Relaxed structures: Fm-3m ZrN(100) on Fm-3m YH2(111)

8 cells of ZrN(100) on 7 of YH2(111), with [01-1] along [1-21]; the film is strained by −0.8% and −1.8% in the plane and +0.6% along its normal. The learned potential PET-MAD placed the film on the substrate, for up to three pairs of terminations. DFT then relaxed up to 6 Å on each side of the interface, with the rest of the substrate held and the rest of the film rigid, and the same atoms of each slab alone.

The interface (56 H, 48 N, 28 Y and 48 Zr atoms), relaxed in r2SCAN+rVV10:
180
Lattice="0 6.3584 0 -12.8485 -3.1792 0 0 0 38.4" pbc="T T F"
H -9.185 -1.057 7.083
H -5.514 -1.057 7.083
H -11.02 2.122 7.083
H -7.349 2.123 7.083
H -3.678 2.123 7.083
H -0.007 2.122 7.083
H -1.843 5.302 7.083
Y -11.022 -0.005 8.012
Y -7.351 -0.005 8.012
Y -3.68 -0.005 8.012
Y -9.186 3.175 8.012
Y -5.515 3.175 8.012
Y -1.844 3.175 8.012
Y -0.009 6.354 8.012
H -11.027 -2.123 8.693
H -9.192 1.056 8.693
H -5.521 1.056 8.693
H -1.85 1.056 8.693
H -7.356 4.236 8.693
H -3.685 4.235 8.693
H -0.014 4.236 8.693
H -11.022 -0.002 10.207
H -7.351 -0.002 10.207
H -3.68 -0.002 10.207
H -0.009 -0.002 10.207
H -9.186 3.178 10.207
H -5.515 3.178 10.207
H -1.844 3.178 10.207
Y -11.022 -2.123 10.979
Y -9.186 1.057 10.979
Y -5.515 1.057 10.979
Y -1.844 1.057 10.979
Y -7.351 4.236 10.979
Y -3.68 4.236 10.979
Y -0.009 4.236 10.979
H -9.186 -1.061 11.723
H -5.514 -1.061 11.723
H -11.021 2.118 11.723
H -7.35 2.118 11.723
H -3.679 2.118 11.723
H -0.008 2.118 11.723
H -1.844 5.297 11.723
H -11.023 -2.125 13.202
H -9.176 1.06 13.212
H -5.508 1.056 13.203
H -1.841 1.056 13.206
H -7.354 4.24 13.211
H -3.681 4.247 13.216
H -0.001 4.246 13.215
Y -9.204 -1.065 13.966
Y -5.528 -1.065 13.974
Y -11.004 2.114 13.972
Y -7.327 2.115 13.966
Y -3.674 2.129 13.952
Y -0.008 2.129 13.95
Y -1.841 5.287 13.967
H -11.039 -0.001 14.729
H -7.373 -0.009 14.708
H -3.679 -0.001 14.69
H -9.158 3.17 14.709
H -5.493 3.18 14.729
H -1.841 3.175 14.729
H -0.002 6.357 14.691
H -9.256 -1.08 16.208
H -5.568 -1.062 16.241
H -10.953 2.115 16.237
H -7.273 2.099 16.207
H -3.647 2.119 16.193
H -0.032 2.119 16.193
H -1.837 5.316 16.232
Y -12.762 -3.155 16.859
Y -7.513 -0.005 16.912
Y -3.75 0.025 16.857
Y -9.013 3.174 16.918
Y -11.138 -0.041 16.992
Y -5.394 3.135 16.995
Y -1.843 3.101 17.022
H -1.823 1.038 17.56
H -10.708 -2.06 17.722
H -9.396 1.144 17.69
H -5.825 1.119 17.728
H -7.134 4.327 17.69
H -3.595 4.361 17.705
H -0.089 4.36 17.704
N -1.852 3.031 19.636
Zr -9.958 -1.78 19.733
N -11.467 -0.153 19.653
N -8.226 -0.17 19.676
Zr -9.829 1.395 19.748
Zr -6.593 1.401 19.735
N -11.549 2.999 19.744
N -8.326 3.011 19.67
N -5.085 3.029 19.651
N -5.006 -0.181 19.751
N -1.855 -0.184 19.799
Zr -3.423 1.443 19.807
Zr -0.284 1.44 19.8
Zr -6.722 4.574 19.751
Zr -3.471 4.586 19.797
Zr -0.234 4.586 19.794
N -9.873 -1.762 22.012
Zr -11.475 -0.173 22.015
Zr -8.266 -0.174 22.004
Zr -5.061 -0.172 22.031
N -9.887 1.418 22.016
N -6.68 1.415 22.014
N -3.464 1.413 22.032
N -0.24 1.414 22.028
Zr -11.491 3.007 22.027
Zr -8.287 3.004 22.004
Zr -5.079 3.006 22.015
Zr -1.851 3.008 22.03
N -6.666 4.598 22.018
N -3.459 4.603 22.04
N -0.245 4.604 22.038
Zr -1.852 -0.172 22.057
Zr -9.882 -1.76 24.333
N -11.489 -0.17 24.333
N -8.276 -0.17 24.333
N -5.064 -0.17 24.333
N -1.852 -0.17 24.333
Zr -9.882 1.42 24.333
Zr -6.67 1.42 24.333
Zr -3.458 1.42 24.333
Zr -0.246 1.42 24.333
N -11.489 3.009 24.333
N -8.276 3.009 24.333
N -5.064 3.009 24.333
N -1.852 3.009 24.333
Zr -6.67 4.599 24.333
Zr -3.458 4.599 24.333
Zr -0.246 4.599 24.333
N -9.882 -1.76 26.637
Zr -11.489 -0.17 26.637
Zr -8.276 -0.17 26.637
Zr -5.064 -0.17 26.637
Zr -1.852 -0.17 26.637
N -9.882 1.42 26.637
N -6.67 1.42 26.637
N -3.458 1.42 26.637
N -0.246 1.42 26.637
Zr -11.489 3.009 26.637
Zr -8.276 3.009 26.637
Zr -5.064 3.009 26.637
Zr -1.852 3.009 26.637
N -6.67 4.599 26.637
N -3.458 4.599 26.637
N -0.246 4.599 26.637
Zr -9.883 -1.761 28.923
Zr -9.883 1.419 28.923
Zr -6.671 1.419 28.923
Zr -3.459 1.419 28.923
Zr -0.246 1.419 28.923
Zr -6.671 4.598 28.923
Zr -3.459 4.598 28.923
Zr -0.246 4.598 28.923
N -11.486 -0.171 28.956
N -8.274 -0.171 28.956
N -5.062 -0.171 28.956
N -1.85 -0.171 28.956
N -11.486 3.009 28.956
N -8.274 3.009 28.956
N -5.062 3.009 28.956
N -1.85 3.009 28.956
Zr -11.487 -0.169 31.119
Zr -8.275 -0.169 31.119
Zr -5.063 -0.169 31.119
Zr -1.851 -0.169 31.119
Zr -11.487 3.01 31.119
Zr -8.275 3.01 31.119
Zr -5.063 3.01 31.119
Zr -1.851 3.01 31.119
N -9.878 -1.758 31.333
N -9.878 1.421 31.333
N -6.666 1.421 31.333
N -3.454 1.421 31.333
N -0.242 1.421 31.333
N -6.666 4.6 31.333
N -3.454 4.6 31.333
N -0.242 4.6 31.333

The strained slab of Fm-3m ZrN(100) alone (48 N and 48 Zr atoms), relaxed in r2SCAN+rVV10:
96
Lattice="0 6.3584 0 -12.8485 -3.1792 0 0 0 25.6" pbc="T T F"
N -11.485 -0.164 6.978
N -8.273 -0.164 6.978
N -5.061 -0.164 6.978
N -1.849 -0.164 6.978
N -11.485 3.015 6.978
N -8.273 3.015 6.978
N -5.061 3.015 6.978
N -1.849 3.015 6.978
Zr -9.879 -1.754 7.161
Zr -9.879 1.425 7.161
Zr -6.667 1.425 7.161
Zr -3.455 1.425 7.161
Zr -0.243 1.425 7.161
Zr -6.667 4.605 7.161
Zr -3.455 4.605 7.161
Zr -0.243 4.605 7.161
N -9.879 -1.754 9.339
N -9.879 1.425 9.339
N -6.667 1.425 9.339
N -3.455 1.425 9.339
N -0.243 1.425 9.339
N -6.667 4.605 9.339
N -3.455 4.605 9.339
N -0.243 4.605 9.339
Zr -11.485 -0.164 9.36
Zr -8.273 -0.164 9.36
Zr -5.061 -0.164 9.36
Zr -1.849 -0.164 9.36
Zr -11.485 3.015 9.36
Zr -8.273 3.015 9.36
Zr -5.061 3.015 9.36
Zr -1.849 3.015 9.36
Zr -9.879 -1.754 11.648
N -11.485 -0.164 11.648
N -8.273 -0.164 11.648
N -5.061 -0.164 11.648
N -1.849 -0.164 11.648
Zr -9.879 1.425 11.648
Zr -6.667 1.425 11.648
Zr -3.455 1.425 11.648
Zr -0.243 1.425 11.648
N -11.485 3.015 11.648
N -8.273 3.015 11.648
N -5.061 3.015 11.648
N -1.849 3.015 11.648
Zr -6.667 4.604 11.648
Zr -3.455 4.604 11.648
Zr -0.243 4.604 11.648
N -9.879 -1.754 13.953
Zr -11.485 -0.164 13.953
Zr -8.273 -0.164 13.953
Zr -5.061 -0.164 13.953
Zr -1.849 -0.164 13.953
N -9.879 1.425 13.953
N -6.667 1.425 13.953
N -3.455 1.425 13.953
N -0.243 1.425 13.953
Zr -11.485 3.015 13.953
Zr -8.273 3.015 13.953
Zr -5.061 3.015 13.953
Zr -1.849 3.015 13.953
N -6.667 4.604 13.953
N -3.455 4.604 13.953
N -0.243 4.604 13.953
Zr -9.88 -1.755 16.238
Zr -9.88 1.424 16.238
Zr -6.668 1.424 16.238
Zr -3.455 1.424 16.238
Zr -0.243 1.424 16.238
Zr -6.668 4.604 16.238
Zr -3.455 4.604 16.238
Zr -0.243 4.604 16.238
N -11.483 -0.165 16.271
N -8.271 -0.165 16.271
N -5.059 -0.165 16.271
N -1.847 -0.165 16.271
N -11.483 3.014 16.271
N -8.271 3.014 16.271
N -5.059 3.014 16.271
N -1.847 3.014 16.271
Zr -11.484 -0.164 18.434
Zr -8.272 -0.164 18.434
Zr -5.06 -0.164 18.434
Zr -1.847 -0.164 18.434
Zr -11.484 3.016 18.434
Zr -8.272 3.016 18.434
Zr -5.06 3.016 18.434
Zr -1.847 3.016 18.434
N -9.875 -1.752 18.648
N -9.875 1.427 18.648
N -6.663 1.427 18.648
N -3.451 1.427 18.648
N -0.239 1.427 18.648
N -6.663 4.606 18.648
N -3.451 4.606 18.648
N -0.239 4.606 18.648
